Relaxed structures: I-42m Cu2ZnGeSe4(101) on Pnnm FeSe2(101)

2 cells of Cu2ZnGeSe4(101) on 2 of FeSe2(101), with [010] along [010]; the film is strained by +3.3% and −4.2% in the plane and +0.0% along its normal. The learned potential PET-MAD placed the film on the substrate, for up to three pairs of terminations. DFT then relaxed up to 6 Å on each side of the interface, with the rest of the substrate held and the rest of the film rigid, and the same atoms of each slab alone.

The interface (20 Cu, 32 Fe, 10 Ge, 104 Se and 10 Zn atoms), relaxed in r2SCAN+rVV10:
176
Lattice="5.745 0 0 0 11.9186 0 0 0 60.48" pbc="T T F"
Se 2.106 2.134 6.931
Se 0.755 5.115 6.929
Se 2.106 8.094 6.931
Se 0.755 11.074 6.929
Fe 2.791 0.012 7.655
Fe 0.078 2.991 7.653
Fe 2.791 5.971 7.655
Fe 0.078 8.95 7.653
Se 4.98 0.79 8.029
Se 3.631 3.77 8.027
Se 4.98 6.749 8.029
Se 3.631 9.729 8.027
Se 2.111 0.094 9.779
Se 0.758 3.074 9.778
Se 2.111 6.053 9.779
Se 0.758 9.033 9.778
Fe 0.002 0.926 10.34
Fe 2.87 3.907 10.339
Fe 0.002 6.885 10.34
Fe 2.87 9.866 10.339
Se 3.629 1.742 10.953
Se 4.986 4.72 10.954
Se 3.629 7.701 10.953
Se 4.986 10.68 10.954
Se 0.75 0.949 12.587
Se 2.122 3.929 12.587
Se 0.75 6.908 12.587
Se 2.122 9.888 12.587
Fe 2.873 1.764 13.198
Fe 0 4.744 13.198
Fe 2.873 7.723 13.198
Fe 0 10.703 13.198
Se 4.995 2.579 13.808
Se 3.623 5.559 13.808
Se 4.995 8.539 13.808
Se 3.623 11.518 13.808
Se 2.122 1.788 15.447
Se 0.75 4.768 15.447
Se 2.122 7.747 15.447
Se 0.75 10.727 15.447
Fe 0 2.603 16.057
Fe 2.873 5.583 16.057
Fe 0 8.562 16.057
Fe 2.873 11.542 16.057
Se 4.995 0.439 16.667
Se 3.623 3.418 16.667
Se 4.995 6.398 16.667
Se 3.623 9.377 16.667
Se 0.75 2.627 18.306
Se 2.122 5.607 18.306
Se 0.75 8.586 18.306
Se 2.122 11.566 18.306
Fe 0 0.463 18.916
Fe 2.873 3.442 18.916
Fe 0 6.422 18.916
Fe 2.873 9.402 18.916
Se 3.623 1.278 19.526
Se 4.995 4.257 19.526
Se 3.623 7.237 19.526
Se 4.995 10.216 19.526
Se 0.75 0.487 21.165
Se 2.122 3.466 21.165
Se 0.75 6.446 21.165
Se 2.122 9.425 21.165
Fe 2.873 1.302 21.775
Fe 0 4.281 21.775
Fe 2.873 7.261 21.775
Fe 0 10.241 21.775
Se 4.995 2.117 22.385
Se 3.623 5.096 22.385
Se 4.995 8.076 22.385
Se 3.623 11.056 22.385
Se 2.117 1.329 24.031
Se 0.758 4.308 24.018
Se 2.125 7.286 24.019
Se 0.746 10.265 24.025
Fe 5.742 2.148 24.631
Fe 2.885 5.118 24.625
Fe 5.743 8.093 24.625
Fe 2.86 11.08 24.637
Se 5.015 5.928 25.236
Se 3.62 8.927 25.229
Se 4.983 11.913 25.229
Se 3.629 2.967 25.258
Se 0.746 2.228 26.901
Se 2.165 5.155 26.863
Se 0.762 8.12 26.869
Se 2.069 11.106 26.916
Fe 2.894 8.898 27.433
Fe 5.675 0.027 27.467
Fe 2.924 3.043 27.469
Fe 0.058 5.944 27.497
Se 3.564 0.865 28.037
Se 3.725 6.768 28.008
Se 4.938 9.805 28.007
Se 5.047 3.781 28.164
Ge 0.969 6.044 29.695
Se 0.304 0.559 29.765
Se 2.356 8.285 29.831
Ge 3.836 11.433 30.209
Se 2.482 4.101 30.26
Se 0.589 9.757 30.842
Cu 1.262 2.274 31.169
Cu 4.36 8.504 31.296
Se 5.549 6.474 31.803
Se 2.884 0.731 32.096
Zn 3.978 4.615 32.249
Zn 1.613 10.731 32.819
Se 5.729 2.933 33.092
Se 2.924 8.723 33.228
Cu 1.266 6.945 33.666
Cu 4.381 1.199 33.851
Se 2.808 5.263 34.376
Se 5.672 11.262 34.489
Ge 1.409 3.426 35.016
Ge 4.281 9.386 35.016
Se 2.833 1.597 35.59
Se 5.706 7.556 35.59
Cu 4.263 5.796 36.266
Cu 1.391 11.755 36.266
Se 0.032 4.074 36.881
Se 2.904 10.033 36.881
Zn 4.265 2.238 37.504
Zn 1.393 8.197 37.504
Se 0.031 0.401 38.128
Se 2.904 6.361 38.128
Cu 1.388 4.639 38.748
Cu 4.261 10.599 38.748
Se 2.834 2.879 39.42
Se 5.707 8.838 39.42
Ge 1.409 1.047 39.993
Ge 4.281 7.007 39.993
Se 5.706 5.177 40.567
Se 2.833 11.136 40.567
Cu 4.263 3.417 41.243
Cu 1.391 9.376 41.243
Se 0.032 1.694 41.858
Se 2.904 7.654 41.858
Zn 1.393 5.818 42.481
Zn 4.265 11.777 42.481
Se 2.904 3.981 43.105
Se 0.031 9.941 43.105
Cu 1.388 2.26 43.725
Cu 4.261 8.22 43.725
Se 2.834 0.5 44.397
Se 5.707 6.459 44.397
Ge 4.281 4.627 44.969
Ge 1.409 10.587 44.969
Se 5.706 2.798 45.544
Se 2.833 8.757 45.544
Cu 4.263 1.038 46.22
Cu 1.391 6.997 46.22
Se 2.904 5.274 46.835
Se 0.032 11.234 46.835
Zn 1.393 3.438 47.458
Zn 4.265 9.398 47.458
Se 2.904 1.602 48.082
Se 0.031 7.561 48.082
Cu 4.199 5.887 48.771
Cu 1.326 11.846 48.771
Se 5.705 4.115 49.342
Se 2.833 10.074 49.342
Ge 4.304 2.287 49.914
Ge 1.432 8.246 49.914
Se 5.601 0.379 50.595
Se 2.729 6.338 50.595
Cu 1.032 4.709 51.407
Cu 3.905 10.668 51.407
Se 2.761 2.897 51.644
Se 5.634 8.856 51.644
Zn 1.841 0.657 52.056
Zn 4.713 6.616 52.056
Cu 4.464 3.863 52.761
Cu 1.591 9.822 52.761
Se 0.198 5.311 53.559
Se 3.07 11.27 53.559

The strained slab of I-42m Cu2ZnGeSe4(101) alone (20 Cu, 10 Ge, 40 Se and 10 Zn atoms), relaxed in r2SCAN+rVV10:
80
Lattice="5.745 0 0 0 11.9186 0 0 0 38.4" pbc="T T F"
Se 5.402 2.048 7.211
Se 2.53 8.007 7.211
Se 2.919 4.182 8.161
Se 0.047 10.141 8.161
Ge 4.661 0.26 8.343
Ge 1.788 6.22 8.343
Cu 1.396 2.471 8.796
Cu 4.268 8.43 8.796
Se 2.693 0.602 9.582
Se 5.565 6.561 9.582
Zn 4.234 4.554 10.213
Zn 1.362 10.514 10.213
Se 0.071 2.797 10.812
Se 2.944 8.757 10.812
Cu 4.227 1.079 11.347
Cu 1.354 7.038 11.347
Se 2.809 5.283 12.107
Se 5.681 11.242 12.107
Ge 1.411 3.434 12.686
Ge 4.284 9.393 12.686
Se 2.836 1.604 13.26
Se 5.708 7.563 13.26
Cu 4.266 5.803 13.936
Cu 1.393 11.763 13.936
Se 0.034 4.081 14.551
Se 2.906 10.04 14.551
Zn 4.268 2.245 15.174
Zn 1.395 8.204 15.174
Se 0.034 0.408 15.798
Se 2.906 6.368 15.798
Cu 1.39 4.647 16.418
Cu 4.263 10.606 16.418
Se 2.836 2.886 17.09
Se 5.709 8.845 17.09
Ge 1.411 1.054 17.663
Ge 4.284 7.014 17.663
Se 5.708 5.184 18.237
Se 2.836 11.143 18.237
Cu 4.266 3.424 18.913
Cu 1.393 9.383 18.913
Se 0.034 1.702 19.528
Se 2.906 7.661 19.528
Zn 1.395 5.825 20.151
Zn 4.268 11.784 20.151
Se 2.906 3.989 20.775
Se 0.034 9.948 20.775
Cu 1.39 2.267 21.395
Cu 4.263 8.227 21.395
Se 2.836 0.507 22.067
Se 5.709 6.466 22.067
Ge 4.284 4.635 22.639
Ge 1.411 10.594 22.639
Se 5.708 2.805 23.214
Se 2.836 8.764 23.214
Cu 4.266 1.045 23.89
Cu 1.393 7.004 23.89
Se 2.906 5.282 24.505
Se 0.034 11.241 24.505
Zn 1.395 3.446 25.128
Zn 4.268 9.405 25.128
Se 2.906 1.609 25.752
Se 0.034 7.569 25.752
Cu 4.201 5.894 26.441
Cu 1.329 11.853 26.441
Se 5.708 4.122 27.012
Se 2.835 10.081 27.012
Ge 4.306 2.294 27.584
Ge 1.434 8.253 27.584
Se 5.604 0.386 28.265
Se 2.731 6.345 28.265
Cu 1.035 4.716 29.077
Cu 3.907 10.675 29.077
Se 2.764 2.904 29.314
Se 5.636 8.863 29.314
Zn 1.843 0.664 29.725
Zn 4.716 6.623 29.725
Cu 4.466 3.87 30.43
Cu 1.594 9.829 30.43
Se 0.2 5.318 31.228
Se 3.073 11.277 31.228

The interface (20 Cu, 32 Fe, 10 Ge, 104 Se and 10 Zn atoms), relaxed in r2SCAN+rVV10:
176
Lattice="5.745 0 0 0 11.9186 0 0 0 60.48" pbc="T T F"
Se 2.106 2.134 6.825
Se 0.755 5.115 6.823
Se 2.106 8.094 6.825
Se 0.755 11.074 6.823
Fe 2.791 0.012 7.548
Fe 0.078 2.991 7.547
Fe 2.791 5.971 7.548
Fe 0.078 8.95 7.547
Se 4.98 0.79 7.923
Se 3.631 3.77 7.921
Se 4.98 6.749 7.923
Se 3.631 9.729 7.921
Se 2.111 0.094 9.673
Se 0.758 3.074 9.672
Se 2.111 6.053 9.673
Se 0.758 9.033 9.672
Fe 0.002 0.926 10.234
Fe 2.87 3.907 10.233
Fe 0.002 6.885 10.234
Fe 2.87 9.866 10.233
Se 3.629 1.742 10.847
Se 4.986 4.72 10.847
Se 3.629 7.701 10.847
Se 4.986 10.68 10.847
Se 0.75 0.949 12.481
Se 2.122 3.929 12.481
Se 0.75 6.908 12.481
Se 2.122 9.888 12.481
Fe 2.873 1.764 13.091
Fe 0 4.744 13.091
Fe 2.873 7.723 13.091
Fe 0 10.703 13.091
Se 4.995 2.579 13.702
Se 3.623 5.559 13.702
Se 4.995 8.539 13.702
Se 3.623 11.518 13.702
Se 2.122 1.788 15.34
Se 0.75 4.768 15.34
Se 2.122 7.747 15.34
Se 0.75 10.727 15.34
Fe 0 2.603 15.95
Fe 2.873 5.583 15.95
Fe 0 8.562 15.95
Fe 2.873 11.542 15.95
Se 4.995 0.439 16.561
Se 3.623 3.418 16.561
Se 4.995 6.398 16.561
Se 3.623 9.377 16.561
Se 0.75 2.627 18.199
Se 2.122 5.607 18.199
Se 0.75 8.586 18.199
Se 2.122 11.566 18.199
Fe 0 0.463 18.81
Fe 2.873 3.442 18.81
Fe 0 6.422 18.81
Fe 2.873 9.402 18.81
Se 3.623 1.278 19.42
Se 4.995 4.257 19.42
Se 3.623 7.237 19.42
Se 4.995 10.216 19.42
Se 0.75 0.487 21.058
Se 2.122 3.466 21.058
Se 0.75 6.446 21.058
Se 2.122 9.425 21.058
Fe 2.873 1.302 21.669
Fe 0 4.281 21.669
Fe 2.873 7.261 21.669
Fe 0 10.241 21.669
Se 4.995 2.117 22.279
Se 3.623 5.096 22.279
Se 4.995 8.076 22.279
Se 3.623 11.056 22.279
Se 2.114 1.315 23.904
Se 0.756 4.302 23.898
Se 2.114 7.298 23.924
Se 0.749 10.269 23.92
Fe 5.743 2.126 24.503
Fe 2.869 5.121 24.504
Fe 5.739 8.11 24.532
Fe 2.868 11.085 24.549
Se 4.976 0.007 25.116
Se 3.641 2.977 25.069
Se 4.976 5.973 25.063
Se 3.612 8.93 25.173
Se 0.813 2.194 26.797
Se 2.075 5.206 26.797
Se 0.77 8.18 26.839
Se 2.08 11.14 26.818
Fe 2.923 3.038 27.193
Fe 5.681 6.013 27.169
Fe 5.692 0.035 27.252
Fe 2.897 8.974 27.432
Se 4.936 3.94 27.715
Se 4.977 9.884 27.922
Se 3.678 1.003 28.05
Se 3.713 6.832 27.993
Cu 4.069 5.389 29.833
Se 2.352 9.351 29.869
Cu 0.297 10.358 29.889
Se 5.369 3.535 30.456
Zn 3.927 1.663 30.557
Zn 1.235 7.734 31.172
Se 2.377 5.649 31.514
Se 5.14 11.667 31.492
Cu 3.629 9.843 31.827
Cu 0.997 3.894 32.327
Se 2.392 2.038 32.575
Se 5.121 8.15 32.68
Ge 0.922 0.28 33.275
Ge 3.827 6.232 33.329
Se 2.335 10.344 33.816
Se 5.163 4.367 33.975
Cu 3.695 2.554 34.488
Cu 0.876 8.592 34.492
Se 5.275 0.905 35.148
Se 2.403 6.864 35.148
Zn 0.891 5.028 35.771
Zn 3.764 10.988 35.771
Se 2.402 3.192 36.394
Se 5.275 9.151 36.394
Cu 0.887 1.471 37.015
Cu 3.759 7.43 37.015
Se 5.205 5.67 37.687
Se 2.333 11.629 37.687
Ge 3.78 3.838 38.259
Ge 0.907 9.797 38.259
Se 5.204 2.009 38.834
Se 2.332 7.968 38.834
Cu 3.762 0.248 39.509
Cu 0.889 6.208 39.509
Se 2.403 4.485 40.125
Se 5.275 10.444 40.125
Zn 0.891 2.649 40.748
Zn 3.764 8.608 40.748
Se 2.402 0.813 41.371
Se 5.275 6.772 41.371
Cu 3.759 5.051 41.992
Cu 0.887 11.01 41.992
Se 5.205 3.291 42.664
Se 2.333 9.25 42.664
Ge 3.78 1.459 43.236
Ge 0.907 7.418 43.236
Se 2.332 5.588 43.81
Se 5.204 11.548 43.81
Cu 0.889 3.829 44.486
Cu 3.762 9.788 44.486
Se 2.403 2.106 45.102
Se 5.275 8.065 45.102
Zn 0.891 0.27 45.725
Zn 3.764 6.229 45.725
Se 5.275 4.393 46.348
Se 2.402 10.352 46.348
Cu 3.759 2.672 46.968
Cu 0.887 8.631 46.968
Se 5.205 0.911 47.641
Se 2.333 6.871 47.641
Ge 0.907 5.039 48.213
Ge 3.78 10.998 48.213
Se 2.314 3.201 48.799
Se 5.186 9.16 48.799
Cu 0.852 1.447 49.528
Cu 3.724 7.407 49.528
Se 5.303 5.68 50.077
Se 2.43 11.639 50.077
Zn 3.746 3.909 50.717
Zn 0.873 9.868 50.717
Se 5.099 1.918 51.34
Se 2.227 7.877 51.34
Cu 3.727 0.056 52.072
Cu 0.855 6.015 52.072
Ge 1.3 2.285 52.604
Ge 4.173 8.245 52.604
Se 2.419 4.325 52.759
Se 5.291 10.285 52.759
Se 2.029 0.495 53.728
Se 4.902 6.455 53.728

The strained slab of I-42m Cu2ZnGeSe4(101) alone (20 Cu, 10 Ge, 40 Se and 10 Zn atoms), relaxed in r2SCAN+rVV10:
80
Lattice="5.745 0 0 0 11.9186 0 0 0 38.4" pbc="T T F"
Se 5.455 3.187 7.165
Se 2.583 9.147 7.165
Cu 3.938 4.592 7.969
Cu 1.064 10.551 7.969
Zn 4.202 1.895 8.667
Zn 1.33 7.854 8.667
Se 2.241 5.593 9.059
Se 5.113 11.552 9.06
Cu 0.516 3.783 9.322
Cu 3.388 9.742 9.323
Se 2.218 2.154 10.133
Se 5.09 8.113 10.133
Ge 0.905 0.239 10.811
Ge 3.777 6.198 10.811
Se 5.19 4.366 11.377
Se 2.317 10.325 11.377
Cu 3.683 2.602 11.966
Cu 0.81 8.561 11.966
Se 5.257 0.923 12.649
Se 2.384 6.883 12.649
Zn 0.873 5.047 13.272
Zn 3.745 11.006 13.272
Se 2.384 3.211 13.895
Se 5.256 9.17 13.895
Cu 0.868 1.489 14.516
Cu 3.741 7.449 14.516
Se 5.187 5.688 15.188
Se 2.314 11.648 15.188
Ge 3.761 3.857 15.76
Ge 0.889 9.816 15.76
Se 5.186 2.027 16.334
Se 2.313 7.986 16.334
Cu 3.743 0.267 17.01
Cu 0.871 6.226 17.01
Se 2.384 4.504 17.626
Se 5.257 10.463 17.626
Zn 0.873 2.668 18.249
Zn 3.745 8.627 18.249
Se 2.384 0.831 18.872
Se 5.256 6.791 18.872
Cu 3.741 5.069 19.492
Cu 0.868 11.029 19.492
Se 5.187 3.309 20.165
Se 2.314 9.268 20.165
Ge 3.761 1.477 20.737
Ge 0.889 7.437 20.737
Se 2.313 5.607 21.311
Se 5.186 11.566 21.311
Cu 0.871 3.847 21.987
Cu 3.743 9.806 21.987
Se 2.384 2.124 22.602
Se 5.257 8.084 22.602
Zn 0.873 0.288 23.225
Zn 3.745 6.248 23.225
Se 5.256 4.411 23.849
Se 2.384 10.371 23.849
Cu 3.741 2.69 24.469
Cu 0.868 8.649 24.469
Se 5.187 0.93 25.142
Se 2.314 6.889 25.142
Ge 0.889 5.057 25.714
Ge 3.761 11.017 25.714
Se 2.295 3.219 26.3
Se 5.168 9.179 26.3
Cu 0.833 1.466 27.029
Cu 3.706 7.425 27.029
Se 5.284 5.699 27.578
Se 2.412 11.658 27.578
Zn 3.727 3.927 28.218
Zn 0.855 9.887 28.218
Se 5.081 1.936 28.841
Se 2.208 7.895 28.841
Cu 3.709 0.074 29.573
Cu 0.836 6.034 29.573
Ge 1.282 2.304 30.105
Ge 4.154 8.263 30.105
Se 2.4 4.344 30.26
Se 5.273 10.303 30.26
Se 2.01 0.514 31.229
Se 4.883 6.473 31.229
